Relaxed structures from a DFT study of Ir(cyclo[CH2CHCHCHCHCH])(MeCp) adsorbed on Ir(111)

They can include metastable forms and reference structures, such as a clean host or a free molecule. Learned potentials proposed many of the starting structures, and made any amorphous part.

A slab (C12H14Ir151), relaxed in rev-vdW-DF2 with the first 100 atoms held:
177
Lattice="13.643 0 0 -6.8215 11.8152 0 0 0 30" pbc="T T F"
Ir 1.364 0.788 6
Ir 4.093 0.788 6
Ir 6.821 0.788 6
Ir 9.55 0.788 6
Ir 12.279 0.788 6
Ir 0 3.151 6
Ir 2.729 3.151 6
Ir 5.457 3.151 6
Ir 8.186 3.151 6
Ir 10.914 3.151 6
Ir -1.364 5.514 6
Ir 1.364 5.514 6
Ir 4.093 5.514 6
Ir 6.822 5.514 6
Ir 9.55 5.514 6
Ir -2.729 7.877 6
Ir 0 7.877 6
Ir 2.729 7.877 6
Ir 5.457 7.877 6
Ir 8.186 7.877 6
Ir -4.093 10.24 6
Ir -1.364 10.24 6
Ir 1.364 10.24 6
Ir 4.093 10.24 6
Ir 6.822 10.24 6
Ir 0 0 8.228
Ir 2.729 0 8.228
Ir 5.457 0 8.228
Ir 8.186 0 8.228
Ir 10.914 0 8.228
Ir -1.364 2.363 8.228
Ir 1.364 2.363 8.228
Ir 4.093 2.363 8.228
Ir 6.822 2.363 8.228
Ir 9.55 2.363 8.228
Ir -2.729 4.726 8.228
Ir 0 4.726 8.228
Ir 2.729 4.726 8.228
Ir 5.457 4.726 8.228
Ir 8.186 4.726 8.228
Ir -4.093 7.089 8.228
Ir -1.364 7.089 8.228
Ir 1.364 7.089 8.228
Ir 4.093 7.089 8.228
Ir 6.821 7.089 8.228
Ir -5.457 9.452 8.228
Ir -2.729 9.452 8.228
Ir 0 9.452 8.228
Ir 2.729 9.452 8.228
Ir 5.457 9.452 8.228
Ir 0 1.575 10.456
Ir 2.729 1.575 10.456
Ir 5.457 1.575 10.456
Ir 8.186 1.575 10.456
Ir 10.914 1.575 10.456
Ir -1.364 3.938 10.456
Ir 1.364 3.938 10.456
Ir 4.093 3.938 10.456
Ir 6.822 3.938 10.456
Ir 9.55 3.938 10.456
Ir -2.729 6.301 10.456
Ir 0 6.301 10.456
Ir 2.729 6.301 10.456
Ir 5.457 6.301 10.456
Ir 8.186 6.301 10.456
Ir -4.093 8.665 10.456
Ir -1.364 8.665 10.456
Ir 1.364 8.665 10.456
Ir 4.093 8.665 10.456
Ir 6.821 8.665 10.456
Ir -5.457 11.027 10.456
Ir -2.729 11.027 10.456
Ir 0 11.027 10.456
Ir 2.729 11.027 10.456
Ir 5.457 11.027 10.456
Ir 1.364 0.788 12.684
Ir 4.093 0.788 12.684
Ir 6.821 0.788 12.684
Ir 9.55 0.788 12.684
Ir 12.279 0.788 12.684
Ir 0 3.151 12.684
Ir 2.729 3.151 12.684
Ir 5.457 3.151 12.684
Ir 8.186 3.151 12.684
Ir 10.914 3.151 12.684
Ir -1.364 5.514 12.684
Ir 1.364 5.514 12.684
Ir 4.093 5.514 12.684
Ir 6.822 5.514 12.684
Ir 9.55 5.514 12.684
Ir -2.729 7.877 12.684
Ir 0 7.877 12.684
Ir 2.729 7.877 12.684
Ir 5.457 7.877 12.684
Ir 8.186 7.877 12.684
Ir -4.093 10.24 12.684
Ir -1.364 10.24 12.684
Ir 1.364 10.24 12.684
Ir 4.093 10.24 12.684
Ir 6.822 10.24 12.684
Ir 0.004 0.006 14.902
Ir 2.731 -0.001 14.899
Ir 5.453 0 14.9
Ir -1.361 2.367 14.915
Ir 1.37 2.372 14.914
Ir 4.091 2.389 14.933
Ir 6.814 2.363 14.898
Ir 9.552 2.36 14.894
Ir -2.716 4.726 14.906
Ir 0.013 4.728 14.905
Ir 2.738 4.74 14.939
Ir 5.445 4.729 14.915
Ir 8.181 4.726 14.901
Ir -1.355 7.08 14.908
Ir 1.355 7.082 14.926
Ir 4.101 7.07 14.924
Ir 6.811 7.083 14.914
Ir 9.55 7.086 14.898
Ir -2.728 9.447 14.903
Ir -0.002 9.447 14.896
Ir 2.73 9.442 14.901
Ir 5.459 9.444 14.897
Ir 8.185 9.445 14.898
Ir 1.364 11.811 14.895
Ir 4.094 11.811 14.897
Ir -0.006 1.538 17.089
Ir 2.719 1.532 17.075
Ir 5.465 1.555 17.082
Ir 8.184 1.564 17.08
Ir 10.91 1.563 17.08
Ir -1.365 3.942 17.123
Ir 1.347 3.904 17.102
Ir 6.856 3.918 17.067
Ir 9.548 3.936 17.066
Ir -2.748 6.311 17.08
Ir 8.196 6.301 17.081
Ir 2.711 6.374 17.123
Ir -4.097 8.662 17.085
Ir -1.363 8.657 17.086
Ir 1.344 8.698 17.078
Ir 4.1 8.695 17.073
Ir 6.823 8.668 17.085
Ir -5.459 11.012 17.088
Ir -2.728 11.015 17.087
Ir -0.008 11.034 17.085
Ir 2.727 11.033 17.085
Ir 5.456 11.026 17.087
Ir -0.013 6.301 17.181
Ir 5.466 6.299 17.174
Ir 4.066 3.907 17.265
C 2.671 6.413 19.236
C 3.394 4.03 19.347
Ir 0.172 4.529 19.291
C 4.761 4.484 19.274
C 5.135 5.925 19.262
H 5.543 3.775 19.571
H 9.857 4.451 19.614
H 1.905 7.137 19.555
H 4.239 7.881 19.593
H 3.243 3.014 19.726
C 2.305 5.017 19.69
H 6.108 6.097 19.744
H 10.268 2.714 19.765
C 4.032 6.816 19.807
C 10.366 3.699 20.24
C -1.861 4.055 20.508
H -0.852 2.048 20.621
H -1.899 6.293 20.633
C -0.797 3.123 20.778
H 2.301 5.024 20.799
C -1.359 5.363 20.797
H 4.002 6.719 20.918
H 9.833 3.666 21.209
C 0.299 3.837 21.35
C -0.049 5.244 21.353
H 1.212 3.39 21.734
H 0.557 6.066 21.725

A slab (C12H14Ir151), relaxed in rev-vdW-DF2 with the first 100 atoms held:
177
Lattice="13.643 0 0 -6.8215 11.8152 0 0 0 30" pbc="T T F"
Ir 1.364 0.788 6
Ir 4.093 0.788 6
Ir 6.821 0.788 6
Ir 9.55 0.788 6
Ir 12.279 0.788 6
Ir 0 3.151 6
Ir 2.729 3.151 6
Ir 5.457 3.151 6
Ir 8.186 3.151 6
Ir 10.914 3.151 6
Ir -1.364 5.514 6
Ir 1.364 5.514 6
Ir 4.093 5.514 6
Ir 6.822 5.514 6
Ir 9.55 5.514 6
Ir -2.729 7.877 6
Ir 0 7.877 6
Ir 2.729 7.877 6
Ir 5.457 7.877 6
Ir 8.186 7.877 6
Ir -4.093 10.24 6
Ir -1.364 10.24 6
Ir 1.364 10.24 6
Ir 4.093 10.24 6
Ir 6.822 10.24 6
Ir 0 0 8.228
Ir 2.729 0 8.228
Ir 5.457 0 8.228
Ir 8.186 0 8.228
Ir 10.914 0 8.228
Ir -1.364 2.363 8.228
Ir 1.364 2.363 8.228
Ir 4.093 2.363 8.228
Ir 6.822 2.363 8.228
Ir 9.55 2.363 8.228
Ir -2.729 4.726 8.228
Ir 0 4.726 8.228
Ir 2.729 4.726 8.228
Ir 5.457 4.726 8.228
Ir 8.186 4.726 8.228
Ir -4.093 7.089 8.228
Ir -1.364 7.089 8.228
Ir 1.364 7.089 8.228
Ir 4.093 7.089 8.228
Ir 6.821 7.089 8.228
Ir -5.457 9.452 8.228
Ir -2.729 9.452 8.228
Ir 0 9.452 8.228
Ir 2.729 9.452 8.228
Ir 5.457 9.452 8.228
Ir 0 1.575 10.456
Ir 2.729 1.575 10.456
Ir 5.457 1.575 10.456
Ir 8.186 1.575 10.456
Ir 10.914 1.575 10.456
Ir -1.364 3.938 10.456
Ir 1.364 3.938 10.456
Ir 4.093 3.938 10.456
Ir 6.822 3.938 10.456
Ir 9.55 3.938 10.456
Ir -2.729 6.301 10.456
Ir 0 6.301 10.456
Ir 2.729 6.301 10.456
Ir 5.457 6.301 10.456
Ir 8.186 6.301 10.456
Ir -4.093 8.665 10.456
Ir -1.364 8.665 10.456
Ir 1.364 8.665 10.456
Ir 4.093 8.665 10.456
Ir 6.821 8.665 10.456
Ir -5.457 11.027 10.456
Ir -2.729 11.027 10.456
Ir 0 11.027 10.456
Ir 2.729 11.027 10.456
Ir 5.457 11.027 10.456
Ir 1.364 0.788 12.684
Ir 4.093 0.788 12.684
Ir 6.821 0.788 12.684
Ir 9.55 0.788 12.684
Ir 12.279 0.788 12.684
Ir 0 3.151 12.684
Ir 2.729 3.151 12.684
Ir 5.457 3.151 12.684
Ir 8.186 3.151 12.684
Ir 10.914 3.151 12.684
Ir -1.364 5.514 12.684
Ir 1.364 5.514 12.684
Ir 4.093 5.514 12.684
Ir 6.822 5.514 12.684
Ir 9.55 5.514 12.684
Ir -2.729 7.877 12.684
Ir 0 7.877 12.684
Ir 2.729 7.877 12.684
Ir 5.457 7.877 12.684
Ir 8.186 7.877 12.684
Ir -4.093 10.24 12.684
Ir -1.364 10.24 12.684
Ir 1.364 10.24 12.684
Ir 4.093 10.24 12.684
Ir 6.822 10.24 12.684
Ir 2.729 0 14.899
Ir 5.466 0.001 14.897
Ir -1.358 2.354 14.897
Ir 1.366 2.356 14.899
Ir 4.099 2.363 14.902
Ir 6.825 2.361 14.898
Ir 9.554 2.356 14.9
Ir -2.726 4.726 14.895
Ir 0.006 4.724 14.896
Ir 2.736 4.723 14.895
Ir 5.462 4.735 14.909
Ir 8.181 4.733 14.908
Ir -1.36 7.09 14.898
Ir 1.375 7.091 14.9
Ir 4.105 7.082 14.926
Ir 6.815 7.096 14.905
Ir 9.546 7.086 14.915
Ir -2.735 9.45 14.902
Ir 8.175 9.449 14.914
Ir 0.009 9.453 14.899
Ir 2.744 9.465 14.924
Ir 5.442 9.451 14.937
Ir 1.376 11.808 14.912
Ir 4.098 11.802 14.916
Ir 6.801 11.798 14.934
Ir 0.015 1.591 17.085
Ir 2.739 1.58 17.085
Ir 5.46 1.571 17.086
Ir 8.181 1.582 17.081
Ir 10.917 1.617 17.067
Ir -1.354 3.942 17.082
Ir 1.362 3.929 17.086
Ir 4.097 3.939 17.089
Ir 6.822 3.913 17.081
Ir 9.554 3.937 17.066
Ir -2.717 6.303 17.076
Ir -0.002 6.296 17.086
Ir 2.711 6.264 17.077
Ir 8.183 6.298 17.124
Ir 4.042 8.609 17.124
Ir -4.058 8.679 17.088
Ir -1.363 8.664 17.087
Ir 1.337 8.655 17.072
Ir 6.859 8.666 17.104
Ir -5.418 11.042 17.075
Ir -2.714 11.033 17.088
Ir -0.001 11.026 17.081
Ir 5.464 6.286 17.179
Ir 2.725 11.037 17.171
Ir 5.495 11.019 17.266
C 4.026 8.555 19.237
Ir 6.904 7.333 19.29
C 5.727 10.376 19.347
C 3.215 10.932 19.259
C 4.649 11.331 19.273
H 11.693 0.547 19.57
H 8.938 3.935 19.601
H 3.783 7.531 19.557
H 1.969 9.178 19.59
C 5.417 8.938 19.69
H 6.683 10.754 19.726
H 2.579 11.689 19.74
H 10.24 5.154 19.778
C 2.996 9.532 19.805
C 9.331 4.745 20.24
C 8.315 5.794 20.507
H 6.392 4.644 20.601
H -4.092 7.668 20.65
C 6.928 5.575 20.781
C 8.59 7.177 20.793
H 5.413 8.931 20.799
H 3.093 9.556 20.916
H 9.614 4.289 21.207
C 6.373 6.764 21.342
C 7.42 7.767 21.36
H 5.355 6.876 21.704
H 7.349 8.777 21.754

A slab (C12H14Ir151), relaxed in rev-vdW-DF2 with the first 100 atoms held:
177
Lattice="13.643 0 0 -6.8215 11.8152 0 0 0 30" pbc="T T F"
Ir 1.364 0.788 6
Ir 4.093 0.788 6
Ir 6.821 0.788 6
Ir 9.55 0.788 6
Ir 12.279 0.788 6
Ir 0 3.151 6
Ir 2.729 3.151 6
Ir 5.457 3.151 6
Ir 8.186 3.151 6
Ir 10.914 3.151 6
Ir -1.364 5.514 6
Ir 1.364 5.514 6
Ir 4.093 5.514 6
Ir 6.822 5.514 6
Ir 9.55 5.514 6
Ir -2.729 7.877 6
Ir 0 7.877 6
Ir 2.729 7.877 6
Ir 5.457 7.877 6
Ir 8.186 7.877 6
Ir -4.093 10.24 6
Ir -1.364 10.24 6
Ir 1.364 10.24 6
Ir 4.093 10.24 6
Ir 6.822 10.24 6
Ir 0 0 8.228
Ir 2.729 0 8.228
Ir 5.457 0 8.228
Ir 8.186 0 8.228
Ir 10.914 0 8.228
Ir -1.364 2.363 8.228
Ir 1.364 2.363 8.228
Ir 4.093 2.363 8.228
Ir 6.822 2.363 8.228
Ir 9.55 2.363 8.228
Ir -2.729 4.726 8.228
Ir 0 4.726 8.228
Ir 2.729 4.726 8.228
Ir 5.457 4.726 8.228
Ir 8.186 4.726 8.228
Ir -4.093 7.089 8.228
Ir -1.364 7.089 8.228
Ir 1.364 7.089 8.228
Ir 4.093 7.089 8.228
Ir 6.821 7.089 8.228
Ir -5.457 9.452 8.228
Ir -2.729 9.452 8.228
Ir 0 9.452 8.228
Ir 2.729 9.452 8.228
Ir 5.457 9.452 8.228
Ir 0 1.575 10.456
Ir 2.729 1.575 10.456
Ir 5.457 1.575 10.456
Ir 8.186 1.575 10.456
Ir 10.914 1.575 10.456
Ir -1.364 3.938 10.456
Ir 1.364 3.938 10.456
Ir 4.093 3.938 10.456
Ir 6.822 3.938 10.456
Ir 9.55 3.938 10.456
Ir -2.729 6.301 10.456
Ir 0 6.301 10.456
Ir 2.729 6.301 10.456
Ir 5.457 6.301 10.456
Ir 8.186 6.301 10.456
Ir -4.093 8.665 10.456
Ir -1.364 8.665 10.456
Ir 1.364 8.665 10.456
Ir 4.093 8.665 10.456
Ir 6.821 8.665 10.456
Ir -5.457 11.027 10.456
Ir -2.729 11.027 10.456
Ir 0 11.027 10.456
Ir 2.729 11.027 10.456
Ir 5.457 11.027 10.456
Ir 1.364 0.788 12.684
Ir 4.093 0.788 12.684
Ir 6.821 0.788 12.684
Ir 9.55 0.788 12.684
Ir 12.279 0.788 12.684
Ir 0 3.151 12.684
Ir 2.729 3.151 12.684
Ir 5.457 3.151 12.684
Ir 8.186 3.151 12.684
Ir 10.914 3.151 12.684
Ir -1.364 5.514 12.684
Ir 1.364 5.514 12.684
Ir 4.093 5.514 12.684
Ir 6.822 5.514 12.684
Ir 9.55 5.514 12.684
Ir -2.729 7.877 12.684
Ir 0 7.877 12.684
Ir 2.729 7.877 12.684
Ir 5.457 7.877 12.684
Ir 8.186 7.877 12.684
Ir -4.093 10.24 12.684
Ir -1.364 10.24 12.684
Ir 1.364 10.24 12.684
Ir 4.093 10.24 12.684
Ir 6.822 10.24 12.684
Ir 13.64 -0.001 14.897
Ir 1.365 2.363 14.893
Ir 4.098 2.359 14.901
Ir 6.823 2.35 14.905
Ir 9.54 2.35 14.913
Ir 12.269 2.355 14.901
Ir -2.724 4.725 14.894
Ir 0.004 4.734 14.896
Ir 2.728 4.729 14.895
Ir 5.458 4.724 14.898
Ir 8.184 4.724 14.895
Ir -4.085 7.092 14.892
Ir -1.36 7.105 14.912
Ir 1.363 7.105 14.913
Ir 4.088 7.094 14.897
Ir 6.822 7.09 14.896
Ir -2.712 9.447 14.911
Ir -5.455 9.455 14.896
Ir 2.708 9.451 14.918
Ir 5.452 9.454 14.894
Ir -4.085 11.811 14.905
Ir -1.341 11.799 14.925
Ir 1.364 11.802 14.914
Ir 4.077 11.805 14.916
Ir -0.004 9.461 14.981
Ir 0.006 1.576 17.085
Ir 2.72 1.582 17.083
Ir 5.433 1.607 17.083
Ir 8.18 1.613 17.12
Ir 10.941 1.588 17.08
Ir -1.355 3.936 17.079
Ir 1.367 3.934 17.081
Ir 4.086 3.944 17.086
Ir 6.817 3.944 17.078
Ir 9.548 3.948 17.073
Ir -2.75 6.284 17.067
Ir 0.006 6.262 17.059
Ir 2.745 6.291 17.077
Ir 5.459 6.299 17.083
Ir 8.179 6.305 17.08
Ir -4.126 8.653 17.068
Ir 4.111 8.66 17.075
Ir 6.823 8.662 17.084
Ir -5.465 11.028 17.084
Ir 2.781 11 17.136
Ir 5.47 11.027 17.084
Ir -2.763 11.05 17.058
Ir 1.388 8.659 17.176
Ir -1.386 8.628 17.27
Ir -0.023 11.102 17.347
Ir 8.659 0.188 19.289
C 1.275 8.803 19.287
C -1.552 9.445 19.281
H 9.472 3.989 19.4
C -1.139 8.083 19.385
C -0.555 10.537 19.355
H 0.566 6.747 19.518
H -2.59 9.707 19.516
H -1.9 7.353 19.678
H 2.285 8.575 19.662
H 11.136 3.469 19.812
C 0.272 7.77 19.822
C 0.82 10.159 19.801
H -0.962 11.421 19.866
C 10.099 3.479 20.168
H 11.412 0.813 20.314
C 9.597 2.126 20.492
C 10.37 0.923 20.61
C 8.272 1.827 20.948
H 7.432 2.519 20.933
H 0.285 7.772 20.937
H 0.88 10.105 20.904
H 10.033 4.112 21.072
C 2.747 11.743 21.258
C 8.261 0.509 21.471
H 3.084 10.756 21.563
H 7.412 0.036 21.956

A slab (C12H14Ir151), relaxed in rev-vdW-DF2 with the first 100 atoms held:
177
Lattice="13.643 0 0 -6.8215 11.8152 0 0 0 30" pbc="T T F"
Ir 1.364 0.788 6
Ir 4.093 0.788 6
Ir 6.821 0.788 6
Ir 9.55 0.788 6
Ir 12.279 0.788 6
Ir 0 3.151 6
Ir 2.729 3.151 6
Ir 5.457 3.151 6
Ir 8.186 3.151 6
Ir 10.914 3.151 6
Ir -1.364 5.514 6
Ir 1.364 5.514 6
Ir 4.093 5.514 6
Ir 6.822 5.514 6
Ir 9.55 5.514 6
Ir -2.729 7.877 6
Ir 0 7.877 6
Ir 2.729 7.877 6
Ir 5.457 7.877 6
Ir 8.186 7.877 6
Ir -4.093 10.24 6
Ir -1.364 10.24 6
Ir 1.364 10.24 6
Ir 4.093 10.24 6
Ir 6.822 10.24 6
Ir 0 0 8.228
Ir 2.729 0 8.228
Ir 5.457 0 8.228
Ir 8.186 0 8.228
Ir 10.914 0 8.228
Ir -1.364 2.363 8.228
Ir 1.364 2.363 8.228
Ir 4.093 2.363 8.228
Ir 6.822 2.363 8.228
Ir 9.55 2.363 8.228
Ir -2.729 4.726 8.228
Ir 0 4.726 8.228
Ir 2.729 4.726 8.228
Ir 5.457 4.726 8.228
Ir 8.186 4.726 8.228
Ir -4.093 7.089 8.228
Ir -1.364 7.089 8.228
Ir 1.364 7.089 8.228
Ir 4.093 7.089 8.228
Ir 6.821 7.089 8.228
Ir -5.457 9.452 8.228
Ir -2.729 9.452 8.228
Ir 0 9.452 8.228
Ir 2.729 9.452 8.228
Ir 5.457 9.452 8.228
Ir 0 1.575 10.456
Ir 2.729 1.575 10.456
Ir 5.457 1.575 10.456
Ir 8.186 1.575 10.456
Ir 10.914 1.575 10.456
Ir -1.364 3.938 10.456
Ir 1.364 3.938 10.456
Ir 4.093 3.938 10.456
Ir 6.822 3.938 10.456
Ir 9.55 3.938 10.456
Ir -2.729 6.301 10.456
Ir 0 6.301 10.456
Ir 2.729 6.301 10.456
Ir 5.457 6.301 10.456
Ir 8.186 6.301 10.456
Ir -4.093 8.665 10.456
Ir -1.364 8.665 10.456
Ir 1.364 8.665 10.456
Ir 4.093 8.665 10.456
Ir 6.821 8.665 10.456
Ir -5.457 11.027 10.456
Ir -2.729 11.027 10.456
Ir 0 11.027 10.456
Ir 2.729 11.027 10.456
Ir 5.457 11.027 10.456
Ir 1.364 0.788 12.684
Ir 4.093 0.788 12.684
Ir 6.821 0.788 12.684
Ir 9.55 0.788 12.684
Ir 12.279 0.788 12.684
Ir 0 3.151 12.684
Ir 2.729 3.151 12.684
Ir 5.457 3.151 12.684
Ir 8.186 3.151 12.684
Ir 10.914 3.151 12.684
Ir -1.364 5.514 12.684
Ir 1.364 5.514 12.684
Ir 4.093 5.514 12.684
Ir 6.822 5.514 12.684
Ir 9.55 5.514 12.684
Ir -2.729 7.877 12.684
Ir 0 7.877 12.684
Ir 2.729 7.877 12.684
Ir 5.457 7.877 12.684
Ir 8.186 7.877 12.684
Ir -4.093 10.24 12.684
Ir -1.364 10.24 12.684
Ir 1.364 10.24 12.684
Ir 4.093 10.24 12.684
Ir 6.822 10.24 12.684
Ir 0.002 0.008 14.895
Ir 10.914 0.004 14.9
Ir 4.107 2.344 14.909
Ir 6.822 2.345 14.909
Ir -1.36 2.379 14.908
Ir 1.372 2.364 14.909
Ir 9.554 2.359 14.901
Ir -2.717 4.73 14.913
Ir -0.007 4.744 14.918
Ir 2.732 4.727 14.899
Ir 5.462 4.715 14.889
Ir 8.194 4.72 14.895
Ir -4.088 7.083 14.904
Ir -1.366 7.075 14.931
Ir 1.364 7.1 14.922
Ir 4.096 7.089 14.893
Ir 6.827 7.087 14.891
Ir -0.012 9.449 14.923
Ir -5.457 9.451 14.888
Ir -2.731 9.482 14.918
Ir 2.721 9.459 14.897
Ir 5.462 9.455 14.894
Ir -4.079 11.803 14.908
Ir -1.356 11.802 14.933
Ir 1.349 11.795 14.919
Ir -1.501 8.627 17.041
Ir -0.002 1.575 17.078
Ir 2.698 1.59 17.064
Ir 5.51 1.576 17.141
Ir 8.219 1.57 17.073
Ir 10.928 1.583 17.087
Ir 1.399 3.918 17.064
Ir 4.112 3.946 17.075
Ir 9.532 3.91 17.069
Ir 6.828 3.951 17.079
Ir 2.767 6.29 17.078
Ir 5.476 6.294 17.078
Ir 8.167 6.298 17.077
Ir -4.129 8.653 17.061
Ir 1.5 8.652 17.125
Ir 4.112 8.669 17.074
Ir 6.814 8.66 17.08
Ir -5.494 11.022 17.076
Ir 2.763 11.032 17.082
Ir 5.466 11.029 17.083
Ir -1.356 3.967 17.192
Ir -2.772 6.274 17.199
Ir 0.062 6.319 17.219
Ir -2.781 11.015 17.316
Ir 0.042 11.015 17.287
Ir -0.284 8.745 19.07
C 4.202 0.394 19.229
C 5.553 0.985 19.174
C -1.309 4.847 19.182
C -0.035 5.628 19.275
C -2.534 5.704 19.27
C -0.338 11.616 19.327
H 3.32 1.001 19.474
H 0.843 4.989 19.453
H 10.222 5.082 19.467
C -2.581 10.795 19.511
H 7.444 0.008 19.812
H 5.744 1.876 19.788
H -1.321 3.921 19.789
H -3.968 9.147 19.828
C -1.138 10.464 19.904
C 0.023 6.858 20.097
H -4.665 10.75 20.053
H -3.313 7.516 20.159
C -3.751 10.155 20.206
C -2.496 6.806 20.331
H 0.979 7.027 20.61
C -1.171 7.5 20.568
H -1.063 10.383 21.009
H -2.744 6.306 21.293
H -3.553 10.082 21.291
H -1.108 8.025 21.53
